Relaxed structures: CuGa2 with Au on 1 of 7 Cu sites and Pb on 3 of 14 Ga sites

The cell and atoms relaxed within their starting symmetry. The learned potential PET-MAD chose the sites of any additives.

The crystal (AuCu6Ga11Pb3), relaxed in r2SCAN:
21
Lattice="6.34 0.0128 -0.3341 1.2783 7.0596 -0.3918 2.1641 1.8345 8.3734" pbc="T T T"
Au 7.396 6.731 -0.255
Pb 3.915 1.617 0.28
Ga 6.629 4.451 0.589
Cu 4.869 6.201 1.291
Ga 4.215 3.934 1.902
Ga 1.71 0.731 2.087
Cu 2.344 5.508 2.448
Ga 6.849 7.238 2.436
Ga 1.759 3.111 2.835
Cu 6.305 4.889 3.119
Ga 5.461 2.5 3.695
Ga 4.299 6.452 3.798
Cu 3.488 4.143 4.538
Ga 8.057 5.923 4.711
Ga 3.007 1.759 5.045
Cu 7.415 3.427 4.988
Ga 5.617 5.072 5.668
Ga 8.417 8.232 5.753
Cu 5.126 2.706 6.121
Pb 5.685 7.479 7.225
Pb 2.881 4.036 7.478
